Relaxed point defects in NaCs2As (P63/mmc)

Each is one defect in a periodic cell, named by the atoms that it adds and removes. Nearby atoms may have rearranged, and its site needn't be the most stable one. Unless it was free, the lattice is the bulk crystal's, which may come from another functional.

One As vacancy (As11Cs24Na12, charge +3), relaxed in r2SCAN+rVV10:
47
Lattice="5.4354 -9.4144 0 5.4354 0 12.1957 -13.5885 -4.7072 0" pbc="T T T"
Cs -0.226 -3.26 0.85
Cs -5.367 -12.59 0.983
Cs -8.16 -7.755 0.967
Cs -2.534 -7.745 0.967
Cs -5.371 -3.089 1.025
Cs 2.625 -7.942 1.08
As -2.692 -10.981 3.032
Na -4.896 -9.104 2.997
As 0.054 -6.295 3.046
As -10.805 -6.238 3.038
As -5.403 -6.243 3.013
Na -2.733 -4.705 3.032
Na -8.056 -4.643 2.991
Na -0.057 -9.456 3.05
Na 2.184 -4.339 3.083
As -2.736 -1.558 3.06
Na 0.036 -0.678 3.1
Cs -5.417 -3.152 5.011
Cs -5.282 -12.579 5.101
Cs 2.576 -7.95 5.14
Cs -8.068 -7.654 5.098
Cs -2.594 -7.749 5.085
Cs -0.261 -3.296 5.273
Cs 2.602 -1.663 7.128
Cs -2.579 -10.891 7.21
Cs 5.387 -6.273 7.162
Cs -5.298 -6.212 7.287
Cs 2.592 -11.011 7.363
Cs 0 -6.335 7.414
Na -5.419 -9.395 9.021
Na 5.41 -9.443 9.05
As 8.166 -7.848 8.957
Na -8.172 -4.727 9.006
As 5.417 -3.159 9.01
Na 2.732 -4.701 9.139
As 2.766 -7.84 9.156
As -0.024 -3.155 9.169
As -0.022 -12.563 9.293
Na -0.004 -9.422 9.345
As -2.71 -7.861 9.293
Na -2.714 -4.717 9.331
Cs 5.57 -6.307 10.932
Cs 2.689 -1.505 10.897
Cs -2.849 -11.075 11.002
Cs 2.789 -10.931 11.129
Cs -5.583 -6.354 11.082
Cs 0.093 -6.243 11.14

One As vacancy (As11Cs24Na12, charge +1), relaxed in r2SCAN+rVV10:
47
Lattice="5.4354 -9.4144 0 5.4354 0 12.1957 -13.5885 -4.7072 0" pbc="T T T"
Cs -5.346 -12.598 1.034
Cs -8.144 -7.75 1.026
Cs -0.064 -3.167 1.028
Cs 2.662 -7.897 1.062
Cs -2.662 -7.815 1.056
Cs -5.424 -3.135 1.073
As -2.718 -10.981 3.049
Na -5.175 -9.269 3.046
As -5.43 -6.273 3.043
As 0.013 -6.278 3.033
Na -8.115 -4.688 3.048
Na -2.724 -4.701 3.033
Na 2.48 -4.574 3.044
As -2.733 -1.56 3.047
Na 5.423 -9.709 3.06
Na -0.027 -9.439 3.057
As -10.873 -6.277 3.053
Cs -2.661 -7.81 5.027
Cs -5.424 -3.154 5.009
Cs -5.338 -12.597 5.053
Cs 2.63 -7.896 5.055
Cs -8.127 -7.752 5.05
Cs -0.072 -3.188 5.073
Cs 2.688 -11.015 7.246
Cs -2.666 -10.946 7.194
Cs -5.372 -6.263 7.227
Cs 5.442 -6.284 7.226
Cs 2.667 -1.605 7.206
Cs -0.02 -6.273 7.264
Na -5.429 -9.422 9.124
Na 5.443 -9.413 9.123
As 8.163 -7.856 9.118
As 2.727 -7.847 9.115
Na -8.161 -4.721 9.1
Na 2.72 -4.717 9.1
As 5.43 -3.154 9.1
As -0.002 -12.557 9.177
Na 0.01 -9.401 9.192
As -2.713 -7.84 9.196
Na -2.722 -4.704 9.239
As -0.003 -3.143 9.153
Cs -2.731 -11.007 11.044
Cs 2.712 -1.582 11.042
Cs 2.759 -10.944 11.082
Cs -5.503 -6.313 11.064
Cs 0.059 -6.263 11.089
Cs 5.445 -6.271 11.054

One As vacancy (As11Cs24Na12, charge +2, atomic moments summing to 0.1 μB), relaxed in r2SCAN+rVV10:
47
Lattice="5.4354 -9.4144 0 5.4354 0 12.1957 -13.5885 -4.7072 0" pbc="T T T"
Cs -5.406 -12.575 1.022
Cs -8.16 -7.8 1.005
Cs -2.565 -7.765 0.992
Cs -0.158 -3.224 0.955
Cs -5.368 -3.091 1.037
Cs 2.675 -7.908 1.126
As -2.698 -10.973 3.019
Na -5.02 -9.171 2.993
As -10.844 -6.27 3.043
As -5.412 -6.253 2.998
Na -8.092 -4.659 2.979
Na -2.748 -4.712 3.038
Na -0.039 -9.449 3.05
As 0.036 -6.29 3.059
Na 2.341 -4.463 3.098
As -2.729 -1.56 3.076
Na 0.025 -0.488 3.099
Cs -2.632 -7.773 5.05
Cs -5.431 -3.167 4.99
Cs -5.322 -12.568 5.064
Cs 2.623 -7.916 5.113
Cs -8.071 -7.717 5.051
Cs -0.187 -3.256 5.186
Cs 2.639 -1.648 7.134
Cs -2.605 -10.91 7.195
Cs 5.399 -6.268 7.177
Cs 2.612 -11.016 7.322
Cs -5.327 -6.227 7.273
Cs -0.011 -6.319 7.36
Na -5.423 -9.394 9.045
As 8.16 -7.85 8.975
Na -8.168 -4.728 9.022
As 5.425 -3.152 9.042
Na 5.408 -9.441 9.055
Na 2.73 -4.704 9.142
As 2.75 -7.841 9.158
As -0.013 -3.15 9.165
As -0.022 -12.563 9.263
Na -0.008 -9.417 9.319
As -2.715 -7.854 9.264
Na -2.714 -4.711 9.292
Cs 2.715 -1.507 10.949
Cs -2.829 -11.057 11.015
Cs 5.553 -6.293 10.979
Cs 2.769 -10.946 11.124
Cs -5.555 -6.339 11.095
Cs 0.068 -6.252 11.133

One interstitial As atom (As13Cs24Na12, charge +1, atomic moments summing to 0.9 μB), loosely relaxed in r2SCAN+rVV10:
49
Lattice="5.4354 -9.4144 0 5.4354 0 12.1957 -13.5885 -4.7072 0" pbc="T T T"
Cs -8.293 -7.198 0.924
Cs -2.68 -7.831 1.049
Cs -5.518 -12.73 1.137
Cs 2.843 -7.893 1.134
Cs -5.469 -3.19 1.059
Cs 0.028 -3.144 1.087
As -7.968 -10.326 2.096
Na -0.055 -9.484 2.854
Na -5.268 -9.243 2.905
As -2.764 -10.998 3.045
As 0.023 -6.329 2.959
Na -2.737 -4.734 2.99
As -2.738 -1.65 3.022
As -5.443 -6.239 3.078
Na 2.678 -4.74 3.062
As -10.918 -6.3 3.233
Na 5.351 -9.728 3.335
Na -8.147 -4.642 3.289
As 5 -6.8 3.967
Cs -8.157 -7.976 5.02
Cs -2.656 -7.809 4.989
Cs -0.068 -3.335 5.036
Cs -5.377 -3.101 5.009
Cs -5.408 -12.539 5.165
Cs 2.186 -8.185 5.233
Cs -2.685 -10.947 7.132
Cs -5.478 -6.289 7.083
Cs 2.634 -1.668 7.202
Cs 2.798 -11.111 7.346
Cs 5.273 -6.399 7.424
Cs -0.039 -6.241 7.378
Na -5.5 -9.45 9.014
Na -8.229 -4.696 9.049
As -0.037 -12.587 9.082
Na 0.004 -9.455 9.142
As 8.128 -7.887 9.107
As -2.769 -7.829 9.06
As 5.377 -3.191 9.104
Na -2.776 -4.769 9.194
Na 5.398 -9.49 9.278
As 2.673 -7.934 9.298
Na 2.699 -4.74 9.27
As -0.024 -3.197 9.29
Cs -2.754 -10.917 10.858
Cs -5.616 -6.303 10.891
Cs 0.034 -6.358 11.113
Cs 2.73 -1.578 11.111
Cs 2.6 -11.06 11.197
Cs 5.534 -6.307 11.153

One interstitial As atom (As13Cs24Na12, charge +3), relaxed in r2SCAN+rVV10:
49
Lattice="5.4354 -9.4144 0 5.4354 0 12.1957 -13.5885 -4.7072 0" pbc="T T T"
Cs -6.237 -12.37 0.507
Cs 2.859 -7.899 0.835
Cs -2.768 -7.933 0.983
Cs 0.208 -2.989 0.992
Cs -5.399 -3.361 1.11
Cs -8.051 -7.612 1.214
As -8.934 -4.104 1.889
Na 0.362 -9.284 2.787
As 0.044 -6.302 2.925
As -10.556 -5.633 2.907
Na 2.691 -5.112 2.865
As -2.932 -11.422 2.984
Na -2.557 -4.779 3.005
As -2.544 -1.567 2.957
As -8.243 -10.877 3.065
Na -5.61 -9.4 3.089
Na 5.375 -9.198 3.072
As -5.247 -6.395 3.238
Na -7.587 -5 4.072
Cs 0.129 -3.108 4.948
Cs -2.568 -8.022 4.97
Cs 2.712 -7.872 5.005
Cs -5.591 -12.357 5.075
Cs -5.08 -2.931 5.054
Cs -8.375 -8.032 5.221
Cs 0.089 -6.251 7.136
Cs -5.459 -6.222 7.076
Cs -2.748 -11.1 7.15
Cs 2.91 -10.839 7.331
Cs 2.662 -1.395 7.305
Cs 5.318 -6.441 7.386
As -2.737 -7.757 8.793
Na -5.597 -9.301 8.89
Na -2.691 -4.651 8.894
As -0.026 -12.475 8.969
Na 0.009 -9.43 9.029
As 0.022 -3.149 9.131
As 5.407 -3.098 9.12
As 8.115 -7.805 9.199
Na 2.701 -4.694 9.164
Na -8.156 -4.647 9.185
As 2.681 -7.865 9.322
Na 5.414 -9.413 9.442
Cs -3.071 -10.46 10.862
Cs -5.227 -6.169 10.925
Cs -0.117 -6.299 10.966
Cs 2.694 -1.691 11.108
Cs 2.615 -11.214 11.156
Cs 5.43 -6.185 11.162

One interstitial As atom (As13Cs24Na12, charge -1), loosely relaxed in r2SCAN+rVV10:
49
Lattice="5.4354 -9.4144 0 5.4354 0 12.1957 -13.5885 -4.7072 0" pbc="T T T"
Cs -8.275 -7.359 1.016
Cs -5.445 -12.74 1.078
Cs -2.741 -7.827 1.069
Cs -5.471 -3.213 1.086
Cs 0.072 -3.113 1.101
Cs 2.907 -7.855 1.246
As -7.97 -10.531 2.042
Na -0.051 -9.482 2.815
Na -5.364 -9.314 2.809
As -0.036 -6.316 2.947
As -2.726 -10.988 3.029
Na -2.732 -4.735 2.983
As -2.749 -1.689 3.004
As -5.424 -6.239 3.087
Na 2.754 -4.853 3.102
As -10.934 -6.28 3.226
Na -8.189 -4.665 3.297
Na 5.286 -9.547 3.38
As 4.843 -6.736 4.176
Cs -8.134 -8.082 4.893
Cs -2.669 -7.826 4.974
Cs -0.024 -3.28 4.971
Cs -5.363 -3.101 4.995
Cs -5.54 -12.446 5.069
Cs 2.124 -8.206 5.202
Cs -5.545 -6.313 7.041
Cs -2.719 -11.007 7.095
Cs 2.726 -1.648 7.151
Cs 2.841 -11.076 7.317
Cs 0.004 -6.192 7.339
Cs 5.232 -6.347 7.512
As 0.004 -12.6 9.027
Na -5.504 -9.461 9.036
As -2.759 -7.814 8.964
Na 0 -9.469 9.102
As 8.145 -7.888 9.087
Na -8.209 -4.695 9.11
Na -2.774 -4.749 9.113
Na 5.454 -9.464 9.245
As 5.394 -3.151 9.234
Na 2.708 -4.676 9.35
As -0.004 -3.165 9.28
As 2.638 -7.933 9.368
Cs -2.733 -10.902 10.851
Cs -5.507 -6.309 10.911
Cs -0.034 -6.353 11.113
Cs 2.637 -11.052 11.196
Cs 5.565 -6.339 11.23
Cs 2.713 -1.518 11.18

One interstitial As atom (As13Cs24Na12, charge -3), relaxed in r2SCAN+rVV10:
49
Lattice="5.4354 -9.4144 0 5.4354 0 12.1957 -13.5885 -4.7072 0" pbc="T T T"
Cs -5.44 -12.58 1.146
Cs -2.631 -7.817 1.102
Cs 2.729 -7.825 1.121
Cs -5.38 -3.083 1.099
Cs 0.013 -3.133 1.11
Cs -8.225 -7.879 1.162
Na 5.448 -9.409 2.782
As -5.417 -6.275 2.942
Na -5.42 -9.431 3.042
As -2.676 -10.95 3.075
Na -8.159 -4.707 3.088
Na -2.695 -4.686 3.141
As -8.149 -10.859 3.248
Na 0.011 -9.406 3.195
Na 2.714 -4.699 3.238
As -10.757 -6.328 3.293
As -0.03 -6.281 3.255
As -2.807 -1.614 3.277
Cs -5.482 -12.55 5.015
Cs -2.77 -7.855 5.038
Cs 2.756 -7.884 4.987
Cs -5.483 -3.202 5.019
Cs 0.013 -3.065 5.04
Cs -8.03 -7.815 5.094
Cs -2.72 -11.054 7.147
Cs 5.318 -6.315 7.102
Cs 2.784 -10.915 7.17
Cs 0.072 -6.259 7.152
Cs -5.46 -6.239 7.201
Cs 2.772 -1.574 7.186
As 0.102 -12.503 8.901
As -2.676 -7.84 8.926
As 8.054 -7.792 8.903
As 5.445 -3.265 8.947
Na -5.425 -9.424 8.959
Na -0.01 -9.43 9.043
Na -2.717 -4.718 8.989
Na 5.458 -9.418 9.116
Na 2.716 -4.691 9.145
As -0.031 -3.172 9.122
As 2.712 -7.848 9.254
Na -8.151 -4.703 9.404
Cs 5.517 -6.243 11.037
Cs -2.703 -10.984 11.08
Cs 2.668 -11.04 11.089
Cs -5.426 -6.289 11.057
Cs -0.079 -6.309 11.088
Cs 2.74 -1.544 11.056
As -8.143 -4.705 12.19

One interstitial As atom (As13Cs24Na12, charge +2, atomic moments summing to 0.4 μB), relaxed in r2SCAN+rVV10:
49
Lattice="5.4354 -9.4144 0 5.4354 0 12.1957 -13.5885 -4.7072 0" pbc="T T T"
Cs -6.262 -12.353 0.519
Cs 2.863 -7.885 0.85
Cs -2.763 -7.944 0.994
Cs 0.207 -2.974 0.982
Cs -5.425 -3.385 1.137
Cs -8.024 -7.594 1.238
As -8.984 -4.118 1.85
Na 0.363 -9.307 2.779
As 0.061 -6.299 2.919
As -10.604 -5.682 2.922
Na 2.705 -5.053 2.871
As -2.955 -11.414 2.972
Na -2.566 -4.793 3.009
As -2.555 -1.568 2.955
As -8.25 -10.872 3.087
Na -5.577 -9.428 3.074
Na 5.378 -9.208 3.076
As -5.223 -6.418 3.268
Na -7.589 -4.989 3.99
Cs 0.133 -3.086 4.939
Cs -2.55 -8.048 4.974
Cs 2.708 -7.867 4.998
Cs -5.589 -12.377 5.06
Cs -5.1 -2.964 5.07
Cs -8.329 -8.03 5.234
Cs -5.457 -6.236 7.093
Cs 0.087 -6.242 7.13
Cs -2.759 -11.105 7.159
Cs 2.892 -10.834 7.322
Cs 2.686 -1.396 7.307
Cs 5.329 -6.427 7.372
As -2.718 -7.741 8.802
Na -5.599 -9.297 8.896
Na -2.692 -4.644 8.885
As -0.029 -12.476 8.961
Na 0.016 -9.427 9.031
As 0.019 -3.146 9.11
As 8.115 -7.8 9.211
Na 2.707 -4.691 9.161
Na -8.146 -4.648 9.209
As 5.41 -3.092 9.154
As 2.686 -7.852 9.301
Na 5.401 -9.419 9.415
Cs -3.074 -10.442 10.858
Cs -5.206 -6.145 10.937
Cs -0.107 -6.301 10.953
Cs 2.614 -11.22 11.148
Cs 2.673 -1.687 11.123
Cs 5.418 -6.185 11.167

One interstitial As atom (As13Cs24Na12, charge -2, atomic moments summing to 0.5 μB), loosely relaxed in r2SCAN+rVV10:
49
Lattice="5.4354 -9.4144 0 5.4354 0 12.1957 -13.5885 -4.7072 0" pbc="T T T"
Cs -2.647 -7.827 1.104
Cs 2.752 -7.833 1.147
Cs -5.4 -3.096 1.111
Cs -5.422 -12.513 1.161
Cs -8.209 -7.866 1.157
Cs 0.006 -3.212 1.17
Na 5.452 -9.422 2.825
As -5.419 -6.272 2.97
As -2.689 -10.96 3.084
Na -5.42 -9.417 3.056
Na -8.161 -4.707 3.089
Na -2.698 -4.698 3.138
As -8.15 -10.873 3.223
Na 0.004 -9.421 3.179
As -10.791 -6.312 3.217
As -0.007 -6.301 3.206
Na 2.721 -4.697 3.213
As -2.789 -1.613 3.233
Cs -5.477 -12.558 5.022
Cs 2.756 -7.885 5.002
Cs -2.762 -7.847 5.037
Cs -5.462 -3.187 5.019
Cs 0.016 -3.08 5.05
Cs -8.06 -7.809 5.074
Cs -2.723 -11.039 7.136
Cs 5.351 -6.316 7.123
Cs 2.761 -10.93 7.17
Cs 0.062 -6.268 7.153
Cs -5.463 -6.237 7.183
Cs 2.769 -1.564 7.175
As 0.085 -12.505 8.948
Na -5.432 -9.425 8.979
As -2.699 -7.824 8.977
As 8.087 -7.809 8.98
Na -2.712 -4.708 9.012
As 5.448 -3.247 8.97
Na -0.005 -9.418 9.05
Na 5.458 -9.419 9.112
Na 2.722 -4.701 9.136
As -0.018 -3.164 9.111
As 2.713 -7.848 9.224
Na -8.155 -4.696 9.364
Cs -2.699 -10.905 11.016
Cs -5.45 -6.282 11.037
Cs 5.502 -6.255 11.038
Cs 2.721 -1.61 11.038
Cs 2.688 -11.025 11.077
Cs -0.062 -6.296 11.088
As -8.143 -4.705 12.192

As in place of one Cs atom (As13Cs23Na12, charge +2), loosely relaxed in r2SCAN+rVV10:
48
Lattice="5.4354 -9.4144 0 5.4354 0 12.1957 -13.5885 -4.7072 0" pbc="T T T"
Cs -5.357 -12.624 1.094
Cs 2.559 -7.957 1.181
Cs -2.614 -7.883 1.224
Cs -8.079 -7.666 1.214
Cs -5.494 -3.159 1.238
Cs 0.013 -2.949 1.257
As -8.186 -10.962 2.589
Na -5.419 -9.367 2.911
Na 2.704 -4.653 2.902
Na 5.435 -9.42 2.99
As -2.763 -10.968 3.14
As -5.398 -6.271 3.128
As -10.878 -6.261 3.22
As 0.046 -6.244 3.15
Na -2.695 -4.682 3.154
As -2.708 -1.527 3.177
Na 0.091 -9.358 3.297
Na -8.237 -4.766 3.362
Cs -5.9 -12.299 4.957
Cs -2.694 -7.852 5.028
Cs 3.139 -7.58 5.007
Cs -5.438 -3.098 5.026
Cs 0.04 -3.149 5.092
Cs -8.177 -8.426 5.264
Cs -2.964 -11.129 7.006
Cs -5.437 -6.268 7.003
Cs 2.832 -1.345 7.025
Cs 2.731 -10.848 7.059
Cs 0.144 -6.392 7.071
As 5.425 -6.796 7.924
Na 2.977 -4.569 8.842
Na -5.721 -9.309 8.859
As 3.38 -7.603 8.949
As 7.487 -7.609 8.91
Na -2.647 -4.752 8.946
Na -0.492 -9.717 9.04
As -2.738 -7.885 8.983
As 0.037 -12.553 9.053
Na 5.454 -9.675 9.137
As 0.068 -3.222 9.059
Na -7.739 -4.836 9.19
As 5.429 -2.999 9.251
Cs 2.73 -11.055 11.035
Cs 0.143 -6.325 10.979
Cs -2.995 -10.974 11.094
Cs -5.252 -6.351 11.097
Cs 2.641 -1.64 11.116
Cs 5.436 -5.993 11.385

As in place of one Cs atom (As13Cs23Na12, charge -2), loosely relaxed in r2SCAN+rVV10:
48
Lattice="5.4354 -9.4144 0 5.4354 0 12.1957 -13.5885 -4.7072 0" pbc="T T T"
Cs -5.393 -12.623 0.818
Cs -2.66 -7.749 1.119
Cs -0.094 -3.26 1.072
Cs 2.54 -7.841 1.164
Cs -8.104 -7.736 1.152
Cs -5.49 -3.171 1.217
As -8.14 -10.963 2.632
Na 5.325 -9.443 2.84
As -2.701 -10.956 2.935
Na -5.416 -9.401 2.862
As -10.906 -6.355 2.893
Na 2.703 -4.763 2.988
As -5.471 -6.283 3.207
As -0.03 -6.226 3.204
Na -8.215 -4.888 3.162
As -2.743 -1.592 3.161
Na 0.191 -9.252 3.294
Na -2.733 -4.693 3.295
Cs -5.543 -12.523 4.447
Cs -2.808 -7.978 5.07
Cs -5.61 -3.054 5.067
Cs 0.095 -3.015 5.062
Cs -8.065 -8.458 5.383
Cs 3.801 -7.491 5.718
Cs 0.021 -6.331 7.02
Cs 2.605 -10.916 7.105
Cs -3.11 -11.161 7.242
Cs -5.548 -6.21 7.174
Cs 2.781 -1.217 7.18
As 6.995 -7.279 7.582
Na -5.888 -9.474 8.851
Na 5.314 -9.222 8.943
Na 2.781 -4.68 8.9
As -2.805 -7.828 8.96
Na -2.773 -4.679 8.99
As -0.045 -3.094 8.963
As -0.051 -12.548 9.128
Na -0.15 -9.434 9.059
As 2.476 -7.885 9.247
As 5.323 -2.964 9.253
Na -8.107 -4.691 9.439
As 8.164 -7.883 9.722
Cs 5.274 -6.259 10.765
Cs 2.771 -10.95 11.037
Cs -0.093 -6.194 10.982
Cs -2.755 -10.773 11.101
Cs -5.406 -6.464 11.066
Cs 2.528 -1.699 11.153

As in place of one Cs atom (As13Cs23Na12, charge +1, atomic moments summing to 0.4 μB), relaxed in r2SCAN+rVV10:
48
Lattice="5.4354 -9.4144 0 5.4354 0 12.1957 -13.5885 -4.7072 0" pbc="T T T"
Cs -5.382 -12.593 1.057
Cs -2.603 -7.854 1.247
Cs 2.518 -7.921 1.151
Cs -8.032 -7.639 1.187
Cs -5.504 -3.19 1.237
Cs 0.012 -2.988 1.23
As -8.195 -10.946 2.563
Na -5.4 -9.386 2.94
Na 5.41 -9.405 2.904
Na 2.723 -4.644 2.903
As -2.748 -10.974 3.147
As -2.71 -1.529 3.142
As -10.875 -6.252 3.162
As -5.397 -6.274 3.17
As 0.043 -6.236 3.162
Na -2.679 -4.678 3.187
Na 0.086 -9.375 3.293
Na -8.271 -4.724 3.35
Cs -5.927 -12.335 4.96
Cs 3.144 -7.6 5.016
Cs -5.435 -3.089 5.046
Cs -2.701 -7.849 5.065
Cs 0.061 -3.099 5.069
Cs -8.172 -8.34 5.212
Cs -2.979 -11.118 7.04
Cs 0.16 -6.359 7.047
Cs 2.757 -10.853 7.067
Cs -5.436 -6.237 7.077
Cs 2.812 -1.359 7.084
As 5.403 -7.132 7.845
Na -5.927 -9.374 8.798
Na 3.133 -4.64 8.799
Na -0.416 -9.674 9.018
As -2.695 -7.863 8.973
As 3.294 -7.69 9.032
As 7.528 -7.657 9.009
Na -2.621 -4.734 8.984
As 0.057 -12.515 9.076
As 0.074 -3.244 9.061
Na 5.452 -9.731 9.166
Na -7.769 -4.735 9.26
As 5.419 -2.862 9.29
Cs 0.229 -6.332 10.932
Cs 2.739 -11.021 11.064
Cs -3.042 -10.9 11.059
Cs -5.253 -6.367 11.095
Cs 2.633 -1.657 11.145
Cs 5.403 -5.993 11.293

As in place of one Cs atom (As13Cs23Na12, charge -1, atomic moments summing to 0.4 μB), loosely relaxed in r2SCAN+rVV10:
48
Lattice="5.4354 -9.4144 0 5.4354 0 12.1957 -13.5885 -4.7072 0" pbc="T T T"
Cs -5.388 -12.629 0.849
Cs -2.684 -7.773 1.142
Cs -0.072 -3.218 1.106
Cs 2.555 -7.848 1.163
Cs -8.098 -7.719 1.164
Cs -5.505 -3.172 1.232
As -8.141 -10.968 2.641
Na 5.332 -9.444 2.838
Na -5.42 -9.401 2.87
As -2.722 -10.968 2.981
As -10.895 -6.341 2.957
Na 2.698 -4.749 2.981
As -5.472 -6.284 3.207
As -0.02 -6.235 3.171
Na -8.212 -4.865 3.181
As -2.74 -1.575 3.153
Na 0.178 -9.269 3.289
Na -2.737 -4.692 3.267
Cs -5.555 -12.516 4.508
Cs -2.8 -7.943 5.036
Cs -5.592 -3.065 5.045
Cs 0.064 -3.043 5.044
Cs -8.09 -8.39 5.302
Cs 3.705 -7.516 5.616
Cs 0.026 -6.335 7.013
Cs 2.604 -10.925 7.104
Cs -3.027 -11.081 7.224
Cs -5.539 -6.21 7.155
Cs 2.752 -1.323 7.159
As 6.943 -7.263 7.636
Na -5.843 -9.415 8.858
Na 5.283 -9.305 8.947
Na 2.763 -4.698 8.895
As -2.797 -7.832 8.965
Na -2.776 -4.681 8.996
As -0.04 -3.106 8.966
As -0.078 -12.535 9.121
Na -0.111 -9.42 9.069
As 2.551 -7.867 9.233
As 5.309 -2.988 9.246
Na -8.082 -4.717 9.389
As 8.144 -7.877 9.638
Cs 5.269 -6.225 10.886
Cs 2.761 -10.962 11.046
Cs -0.071 -6.203 10.976
Cs -2.732 -10.766 11.114
Cs -5.4 -6.451 11.075
Cs 2.535 -1.741 11.174

As in place of one Na atom (As13Cs24Na11, charge +2), relaxed in r2SCAN+rVV10:
48
Lattice="5.4354 -9.4144 0 5.4354 0 12.1957 -13.5885 -4.7072 0" pbc="T T T"
Cs -2.66 -7.8 0.907
Cs 2.621 -7.781 0.899
Cs -8.075 -8.038 1.048
Cs -5.337 -3.037 1.056
Cs 0.087 -2.825 1.14
Cs -5.574 -12.814 1.177
Na -0.134 -9.18 2.949
As -2.628 -11.022 3.032
As -10.597 -6.493 2.98
As -5.364 -6.306 3.041
As -0.049 -6.139 2.956
Na -2.693 -4.951 3.005
Na -7.973 -4.778 3.045
Na 2.584 -4.785 2.967
As 2.943 -10.465 3.115
Na -5.006 -9.326 3.053
As 5.147 -6.797 3.1
As 4.928 -9.15 3.657
Cs -5.46 -12.792 4.948
Cs 0.09 -2.989 4.945
Cs -5.282 -3.039 5.029
Cs -8.067 -8.057 5.07
Cs -2.597 -7.816 5.091
Cs 2.271 -7.615 5.325
Cs -2.781 -11.003 7.092
Cs -5.387 -6.259 7.104
Cs 5.41 -6.52 7.191
Cs 2.669 -1.622 7.248
Cs 2.906 -10.845 7.268
Cs -0.174 -6.017 7.402
As 0.001 -12.535 8.985
Na -5.447 -9.44 9.02
Na -8.111 -4.721 8.97
As 5.444 -3.137 8.973
Na -0.015 -9.371 9.055
As -2.73 -7.861 9.141
As 8.158 -7.874 9.107
As 2.665 -7.784 9.229
Na 2.716 -4.706 9.163
Na -2.795 -4.6 9.201
Na 5.426 -9.378 9.38
As -0.02 -3.055 9.351
Cs -2.679 -11.078 10.949
Cs -5.404 -6.34 10.94
Cs 2.842 -1.536 11.019
Cs 5.455 -6.063 11.061
Cs 2.541 -11.003 11.16
Cs -0.051 -6.256 11.164

As in place of one Na atom (As13Cs24Na11, charge +4), relaxed in r2SCAN+rVV10:
48
Lattice="5.4354 -9.4144 0 5.4354 0 12.1957 -13.5885 -4.7072 0" pbc="T T T"
Cs -2.605 -7.877 0.84
Cs 2.665 -7.967 0.942
Cs -8.32 -7.778 0.913
Cs -5.141 -2.928 1.028
Cs -5.45 -12.692 1.143
Cs -0.127 -3.099 1.066
Na -5.084 -9.271 2.944
As -0.053 -6.278 2.94
Na -2.742 -5.046 2.949
As -2.575 -10.946 3.014
Na -0.155 -9.212 2.996
As -5.452 -6.297 3.014
Na 2.396 -4.838 3.017
As 5.342 -7.043 3.149
Na -7.71 -4.446 3.077
As -2.274 -1.283 3.185
As 1.994 -1.338 3.228
As 5.313 -9.493 3.51
Cs -8.278 -7.944 4.998
Cs -2.637 -7.815 5.032
Cs -5.239 -12.449 5.123
Cs -5.139 -2.944 5.077
Cs 2.453 -7.808 5.205
Cs -0.248 -3.417 5.236
Cs -5.343 -6.249 7.035
Cs 2.393 -1.495 7.085
Cs -2.589 -10.842 7.21
Cs 5.403 -6.55 7.168
Cs 2.917 -10.823 7.415
Cs -0.065 -6.34 7.512
Na -8.191 -4.688 8.701
As 5.411 -3.144 8.7
As 0.033 -12.536 8.985
Na -5.393 -9.421 8.963
Na 2.738 -4.72 9.05
As 8.193 -7.839 9.069
Na -2.758 -4.713 9.215
Na 0.04 -9.409 9.34
As -2.753 -7.841 9.34
As 2.74 -7.833 9.297
As 0.033 -3.128 9.326
Na 5.462 -9.38 9.465
Cs -5.71 -6.245 10.841
Cs 2.965 -1.572 10.805
Cs -2.698 -11.17 11.027
Cs 5.551 -6.07 10.974
Cs 2.658 -11.142 11.181
Cs 0.034 -6.188 11.229

As in place of one Na atom (As13Cs24Na11, charge -2), relaxed in r2SCAN+rVV10:
48
Lattice="5.4354 -9.4144 0 5.4354 0 12.1957 -13.5885 -4.7072 0" pbc="T T T"
Cs -8.115 -7.644 1.012
Cs -2.718 -7.838 1.066
Cs -5.609 -3.185 1.081
Cs -5.675 -12.457 1.21
Cs 3.392 -8.288 1.25
Cs -0.158 -3.008 1.224
As -8.148 -10.534 2.927
As -2.797 -10.91 3.023
Na -5.462 -9.251 2.963
As -10.639 -6.406 3.05
As 0.017 -6.341 3.031
As -5.438 -6.244 3.049
Na -2.842 -4.772 3.029
Na 2.664 -4.841 3.016
Na 0.056 -9.358 3.053
Na -8.244 -4.577 3.062
As -3.101 -1.828 3.063
As 0.849 -0.471 3.27
Cs 3.576 -8.281 4.788
Cs -5.622 -12.245 4.97
Cs -2.728 -7.825 5.01
Cs -5.624 -3.18 5.005
Cs -0.231 -3.179 4.959
Cs -8.098 -7.769 5.064
Cs 2.574 -1.463 6.918
Cs 0.249 -6.37 6.953
Cs -2.801 -10.999 7.155
Cs 2.584 -11.012 7.196
Cs -5.478 -6.239 7.229
Cs 5.38 -6.165 7.358
Na -2.701 -4.766 9.045
As -0.049 -3.158 9.049
Na -0.043 -9.394 9.139
Na 5.375 -9.408 9.13
As -2.731 -7.823 9.056
As -0.079 -12.541 9.153
Na -5.459 -9.337 9.164
As 2.738 -7.859 9.23
As 8.13 -7.829 9.166
Na -8.242 -4.712 9.155
Na 2.726 -4.681 9.194
As 5.402 -3.109 9.232
Cs -0.008 -6.247 11.017
Cs 2.564 -1.622 11.009
Cs 2.609 -11.055 11.143
Cs -2.755 -10.841 11.089
Cs -5.537 -6.183 11.24
Cs 5.637 -6.303 11.367
